Relaxed structures: F-43m CuI(111)A on R-3c Al2O3(0001)

4 cells of CuI(111)A on 3 of Al2O3(0001), with [01-1] along [10-10]; the film is strained by −2.8% and −2.8% in the plane and +2.6% along its normal. The learned potential PET-MAD placed the film on the substrate, for up to three pairs of terminations. DFT then relaxed up to 6 Å on each side of the interface, with the rest of the substrate held and the rest of the film rigid, and the same atoms of each slab alone.

The interface (48 Al, 28 Cu, 28 I and 72 O atoms), relaxed in r2SCAN+rVV10:
176
Lattice="0 8.2256 0 -7.1236 -4.1128 0 0 0 53.76" pbc="T T F"
Al -2.374 -1.37 6.508
Al -4.748 2.742 6.508
Al 0.001 2.742 6.508
O -6.32 -2.845 6.701
O -4.053 -1.332 6.7
O -6.249 0.062 6.701
O -1.5 0.062 6.701
O -3.945 1.268 6.701
O -6.427 2.781 6.7
O -1.678 2.781 6.7
O -3.874 4.175 6.701
O -1.571 5.381 6.701
Al -2.374 1.37 7.584
Al -4.749 5.483 7.584
Al 0 5.483 7.584
Al -4.749 0 7.847
Al 0 0 7.847
Al -2.374 4.112 7.847
O -5.489 -1.463 8.847
O -3.112 0.089 8.848
O -5.646 1.371 8.849
O -0.896 1.371 8.849
O -3.115 2.649 8.847
O -5.486 4.202 8.848
O -0.737 4.202 8.848
O -3.271 5.484 8.849
O -0.74 6.762 8.847
Al -4.749 2.741 9.723
Al 0 2.741 9.723
Al -2.374 6.854 9.723
Al -4.749 -2.742 10.179
Al -2.375 1.371 10.179
Al 0 5.484 10.179
O -6.396 -2.631 11.025
O -3.829 -1.371 11.025
O -6.396 -0.111 11.025
O -1.647 -0.111 11.025
O -4.022 1.482 11.025
O -6.203 2.742 11.025
O -1.454 2.742 11.025
O -4.022 4.001 11.025
O -1.647 5.595 11.025
Al -4.749 0 11.863
Al 0 0 11.863
Al -2.374 4.113 11.863
Al -2.374 -1.371 12.346
Al -4.749 2.742 12.346
Al 0 2.742 12.346
O -5.476 -1.259 13.184
O -3.295 0 13.184
O -5.476 1.26 13.184
O -0.727 1.259 13.184
O -3.102 2.853 13.184
O -5.669 4.113 13.184
O -0.92 4.113 13.184
O -3.102 5.372 13.184
O -0.727 6.966 13.184
Al -4.749 -2.742 14.022
Al -2.374 1.371 14.022
Al 0 5.484 14.022
Al -4.749 0 14.504
Al 0 0 14.504
Al -2.374 4.113 14.504
O -6.203 -2.742 15.342
O -4.022 -1.482 15.342
O -6.396 0.111 15.342
O -1.647 0.111 15.342
O -3.829 1.371 15.342
O -6.396 2.63 15.342
O -1.647 2.631 15.342
O -4.022 4.224 15.342
O -1.454 5.484 15.342
Al -2.374 -1.371 16.18
Al -4.749 2.742 16.18
Al 0 2.742 16.18
Al -4.749 -2.742 16.663
Al -2.374 1.371 16.663
Al 0 5.484 16.663
O -5.669 -1.371 17.501
O -3.102 -0.111 17.501
O -5.476 1.482 17.501
O -0.727 1.482 17.501
O -3.295 2.742 17.501
O -5.476 4.001 17.501
O -0.727 4.001 17.501
O -3.102 5.595 17.501
O -0.92 6.855 17.501
Al -4.752 -0.002 18.332
Al 0 0.006 18.344
Al -2.373 4.111 18.336
Al -4.75 2.74 18.817
Al -0.002 2.744 18.827
Al -2.371 6.854 18.813
O -4.023 -1.274 19.637
O -6.381 -2.855 19.665
O -6.22 0.022 19.667
O -1.462 0.003 19.662
O -4.01 1.285 19.693
O -6.368 2.826 19.728
O -1.66 2.833 19.67
O -3.858 4.112 19.688
O -1.631 5.381 19.66
Al -4.747 -2.719 20.635
Al -2.36 1.356 20.658
Al -0.023 5.467 20.682
Al -4.739 -0.024 20.908
Al -0.024 0.011 20.947
Al -2.368 4.129 20.921
O -5.467 -1.419 21.766
O -3.165 0.075 21.784
O -0.875 1.338 21.816
O -3.095 2.716 21.846
O -0.808 4.191 21.817
O -3.246 5.449 21.783
O -0.709 6.813 21.829
O -5.609 1.255 21.891
O -5.562 4.245 21.875
Al -4.797 2.737 22.144
Al -7.115 -1.368 22.245
Al -2.372 6.851 22.218
Cu -3.028 2.745 23.895
Cu -5.147 4.647 23.949
Cu -5.228 0.908 24.023
I -6.455 -1.351 24.896
I -2.859 0.529 24.987
I -6.6 2.807 25.028
I -2.799 4.978 24.972
Cu -2.956 0.685 27.527
Cu -2.944 4.848 27.516
Cu -6.564 -1.343 27.557
Cu -6.429 2.776 27.555
I -4.171 -1.348 28.498
I -0.571 0.695 28.504
I -4.071 2.775 28.502
I -0.562 4.856 28.501
Cu -4.124 -1.346 31.065
Cu -0.563 0.71 31.065
Cu -4.124 2.767 31.065
Cu -0.563 4.823 31.065
I -5.311 0.712 32.04
I -1.749 2.768 32.04
I -5.311 4.824 32.04
I -1.749 6.881 32.04
Cu -5.312 0.71 34.611
Cu -1.75 2.767 34.611
Cu -5.312 4.823 34.611
Cu -1.75 6.88 34.611
I -6.498 -1.345 35.586
I -2.936 0.711 35.586
I -6.498 2.768 35.586
I -2.936 4.824 35.586
Cu -6.499 -1.346 38.157
Cu -2.937 0.71 38.157
Cu -6.499 2.767 38.157
Cu -2.937 4.823 38.157
I -4.123 -1.345 39.132
I -0.561 0.712 39.132
I -4.123 2.768 39.132
I -0.561 4.824 39.132
Cu -4.124 -1.346 41.703
Cu -0.563 0.71 41.703
Cu -4.124 2.767 41.703
Cu -0.563 4.823 41.703
I -1.75 2.768 42.509
I -5.314 0.714 42.707
I -5.314 4.82 42.707
I -1.745 6.88 42.706
Cu -1.686 2.725 44.954
Cu -5.367 0.807 45.296
Cu -5.349 4.717 45.299
Cu -1.622 6.889 45.3
I -2.929 4.837 46.243
I -6.462 -1.351 46.28
I -2.942 0.694 46.259
I -6.489 2.766 46.441
Cu -1.75 2.772 47.258

The strained slab of F-43m CuI(111)A alone (28 Cu and 28 I atoms), relaxed in r2SCAN+rVV10:
56
Lattice="0 8.2256 0 -7.1236 -4.1128 0 0 0 35.84" pbc="T T F"
I -2.727 0.774 6.671
I -2.678 5.101 6.694
I -6.551 -1.174 6.772
I -6.497 2.963 6.78
Cu -5.172 0.843 7.461
Cu -3.82 2.94 7.54
Cu -5.122 5.077 7.463
Cu -3.079 0.814 9.181
Cu -3.075 4.805 9.193
Cu -6.433 -1.45 9.295
Cu -6.526 2.652 9.315
I -4.095 -1.305 10.377
I -0.623 0.682 10.355
I -4.171 2.804 10.436
I -0.625 4.752 10.364
Cu -4.131 -1.341 12.949
Cu -0.569 0.716 12.949
Cu -4.131 2.772 12.949
Cu -0.569 4.828 12.949
I -5.317 0.717 13.924
I -1.756 2.773 13.924
I -5.317 4.83 13.924
I -1.756 6.886 13.924
Cu -5.318 0.716 16.495
Cu -1.756 2.772 16.495
Cu -5.318 4.828 16.495
Cu -1.756 6.885 16.495
I -6.505 -1.34 17.47
I -2.943 0.717 17.47
I -6.505 2.773 17.47
I -2.943 4.829 17.47
Cu -6.506 -1.341 20.041
Cu -2.944 0.716 20.041
Cu -6.506 2.772 20.041
Cu -2.944 4.828 20.041
I -4.13 -1.34 21.016
I -0.568 0.717 21.016
I -4.13 2.773 21.016
I -0.568 4.829 21.016
Cu -4.131 -1.341 23.587
Cu -0.569 0.716 23.587
Cu -4.131 2.772 23.587
Cu -0.569 4.828 23.587
I -1.757 2.773 24.393
I -5.321 0.719 24.591
I -5.321 4.825 24.591
I -1.752 6.885 24.591
Cu -1.693 2.73 26.839
Cu -5.374 0.812 27.18
Cu -5.356 4.722 27.183
Cu -1.629 6.894 27.185
I -2.949 0.699 28.143
I -2.936 4.842 28.127
I -6.469 -1.346 28.164
I -6.495 2.771 28.325
Cu -1.757 2.777 29.142

The interface (48 Al, 28 Cu, 28 I and 72 O atoms), relaxed in r2SCAN+rVV10:
176
Lattice="0 8.2256 0 -7.1236 -4.1128 0 0 0 57.6" pbc="T T F"
Al -2.374 -1.37 7.255
Al -4.748 2.742 7.255
Al 0.001 2.742 7.255
O -6.32 -2.845 7.447
O -4.053 -1.332 7.447
O -6.249 0.062 7.447
O -1.5 0.062 7.447
O -3.945 1.268 7.447
O -6.427 2.781 7.447
O -1.678 2.781 7.447
O -3.874 4.175 7.447
O -1.571 5.381 7.447
Al -2.374 1.37 8.33
Al -4.749 5.483 8.33
Al 0 5.483 8.33
Al -4.749 0 8.593
Al 0 0 8.593
Al -2.374 4.112 8.593
O -5.489 -1.463 9.593
O -3.112 0.089 9.594
O -5.646 1.371 9.595
O -0.896 1.371 9.595
O -3.115 2.649 9.593
O -5.486 4.202 9.594
O -0.737 4.202 9.594
O -3.271 5.484 9.595
O -0.74 6.762 9.593
Al -4.749 2.741 10.469
Al 0 2.741 10.469
Al -2.374 6.854 10.469
Al -4.749 -2.742 10.926
Al -2.375 1.371 10.926
Al 0 5.484 10.926
O -6.396 -2.631 11.771
O -3.829 -1.371 11.771
O -6.396 -0.111 11.771
O -1.647 -0.111 11.771
O -4.022 1.482 11.771
O -6.203 2.742 11.771
O -1.454 2.742 11.771
O -4.022 4.001 11.771
O -1.647 5.595 11.771
Al -4.749 0 12.609
Al 0 0 12.609
Al -2.374 4.113 12.609
Al -2.374 -1.371 13.092
Al -4.749 2.742 13.092
Al 0 2.742 13.092
O -5.476 -1.259 13.93
O -3.295 0 13.93
O -5.476 1.26 13.93
O -0.727 1.259 13.93
O -3.102 2.853 13.93
O -5.669 4.113 13.93
O -0.92 4.113 13.93
O -3.102 5.372 13.93
O -0.727 6.966 13.93
Al -4.749 -2.742 14.768
Al -2.374 1.371 14.768
Al 0 5.484 14.768
Al -4.749 0 15.251
Al 0 0 15.251
Al -2.374 4.113 15.251
O -6.203 -2.742 16.088
O -4.022 -1.482 16.088
O -6.396 0.111 16.088
O -1.647 0.111 16.088
O -3.829 1.371 16.088
O -6.396 2.63 16.088
O -1.647 2.631 16.088
O -4.022 4.224 16.088
O -1.454 5.484 16.088
Al -2.374 -1.371 16.927
Al -4.749 2.742 16.927
Al 0 2.742 16.927
Al -4.749 -2.742 17.409
Al -2.374 1.371 17.409
Al 0 5.484 17.409
O -5.669 -1.371 18.247
O -3.102 -0.111 18.247
O -5.476 1.482 18.247
O -0.727 1.482 18.247
O -3.295 2.742 18.247
O -5.476 4.001 18.247
O -0.727 4.001 18.247
O -3.102 5.595 18.247
O -0.92 6.855 18.247
Al -4.747 -0.006 19.099
Al -0.006 0.001 19.099
Al -2.371 4.118 19.096
Al -4.749 2.741 19.538
Al 0 2.743 19.54
Al -2.373 -1.371 19.567
O -6.387 -2.822 20.439
O -4.021 -1.27 20.412
O -6.235 -0.008 20.441
O -1.465 0.006 20.416
O -4.014 1.289 20.439
O -6.373 2.834 20.438
O -1.623 2.829 20.439
O -3.856 4.103 20.431
O -1.634 5.379 20.411
Al -4.74 -2.731 21.431
Al -2.368 1.358 21.441
Al -0.013 5.488 21.439
Al -4.736 -0.006 21.704
Al -0.009 -0.004 21.703
Al -2.371 4.123 21.694
O -3.239 5.441 22.543
Al -7.121 -1.367 22.631
O -5.434 -1.41 22.588
O -3.166 0.09 22.57
O -5.625 1.301 22.579
O -0.873 1.303 22.59
Al -4.748 2.742 22.62
O -3.062 2.706 22.578
O -5.555 4.223 22.578
O -0.811 4.223 22.588
O -0.71 6.816 22.569
Al -2.371 -1.369 22.929
I -2.725 6.188 25.642
Cu -1.968 -0.857 27.639
I -0.795 1.173 28.625
I -4.373 3.195 28.718
I -4.345 -0.885 28.944
I -0.801 5.299 28.929
Cu -5.576 -2.993 29.685
Cu -2.006 3.18 29.687
Cu -5.531 1.198 29.853
Cu -0.54 1.613 31.2
Cu -4.1 3.673 31.258
Cu -4.129 -0.397 31.408
Cu -0.49 5.723 31.398
I -6.492 -0.469 32.458
I -2.93 1.587 32.458
I -6.492 3.644 32.458
I -2.93 5.7 32.458
Cu -6.494 -0.469 35.029
Cu -2.932 1.587 35.029
Cu -6.494 3.644 35.029
Cu -2.932 5.7 35.029
I -5.305 -2.526 36.004
I -1.743 -0.469 36.004
I -5.305 1.587 36.004
I -1.743 3.644 36.004
Cu -5.306 -2.525 38.575
Cu -1.745 -0.469 38.575
Cu -5.306 1.587 38.575
Cu -1.745 3.644 38.575
I -4.117 -0.469 39.55
I -0.556 1.587 39.55
I -4.117 3.644 39.55
I -0.556 5.7 39.55
Cu -4.119 -0.469 42.121
Cu -0.557 1.587 42.121
Cu -4.119 3.644 42.121
Cu -0.557 5.7 42.121
I -6.492 -0.469 43.096
I -2.93 1.587 43.096
I -6.492 3.644 43.096
I -2.93 5.7 43.096
Cu -6.531 -0.476 45.658
Cu -2.909 1.62 45.658
Cu -6.49 3.639 45.675
Cu -2.909 5.661 45.658
I -5.293 -2.513 46.612
I -1.762 -0.471 46.606
I -5.294 1.566 46.608
I -1.742 3.64 46.666
Cu -5.737 -3.29 48.994
Cu -0.871 -0.475 48.988
Cu -5.746 2.33 48.989
Cu -1.738 3.636 49.227
I -0.583 1.635 50.346
I -4.053 3.625 50.341
I -0.594 5.642 50.349

The strained slab of F-43m CuI(111)A alone (28 Cu and 28 I atoms), relaxed in r2SCAN+rVV10:
56
Lattice="0 8.2256 0 -7.1236 -4.1128 0 0 0 38.4" pbc="T T F"
I -2.05 -1.043 6.682
Cu -1.941 -0.819 9.071
I -0.745 1.237 10.103
I -4.328 3.253 10.134
I -4.28 -0.843 10.264
I -0.776 5.368 10.263
Cu -5.513 -2.919 11.119
Cu -1.955 3.262 11.112
Cu -5.504 1.218 11.179
Cu -0.465 1.723 12.624
Cu -4.067 -0.318 12.738
Cu -4.026 3.775 12.662
Cu -0.428 5.806 12.738
I -6.421 -0.372 13.834
I -2.859 1.685 13.834
I -6.421 3.741 13.834
I -2.859 5.797 13.834
Cu -6.422 -0.371 16.405
Cu -2.861 1.685 16.405
Cu -6.422 3.741 16.405
Cu -2.861 5.798 16.405
I -5.234 -2.428 17.38
I -1.672 -0.372 17.38
I -5.234 1.685 17.38
I -1.672 3.741 17.38
Cu -5.235 -2.428 19.951
Cu -1.673 -0.371 19.951
Cu -5.235 1.685 19.951
Cu -1.673 3.741 19.951
I -4.046 -0.372 20.927
I -0.485 1.685 20.927
I -4.046 3.741 20.927
I -0.485 5.797 20.927
Cu -4.048 -0.371 23.498
Cu -0.486 1.685 23.498
Cu -4.048 3.741 23.498
Cu -0.486 5.798 23.498
I -6.421 -0.372 24.473
I -2.859 1.685 24.473
I -6.421 3.741 24.473
I -2.859 5.797 24.473
Cu -6.46 -0.378 27.035
Cu -2.837 1.718 27.034
Cu -2.837 5.758 27.035
Cu -6.418 3.737 27.051
I -5.222 -2.415 27.988
I -1.691 -0.374 27.983
I -5.223 1.663 27.984
I -1.67 3.738 28.042
Cu -5.666 -3.193 30.371
Cu -0.8 -0.378 30.364
Cu -5.675 2.428 30.366
Cu -1.667 3.733 30.604
I -0.512 1.733 31.722
I -3.982 3.723 31.718
I -0.523 5.739 31.726
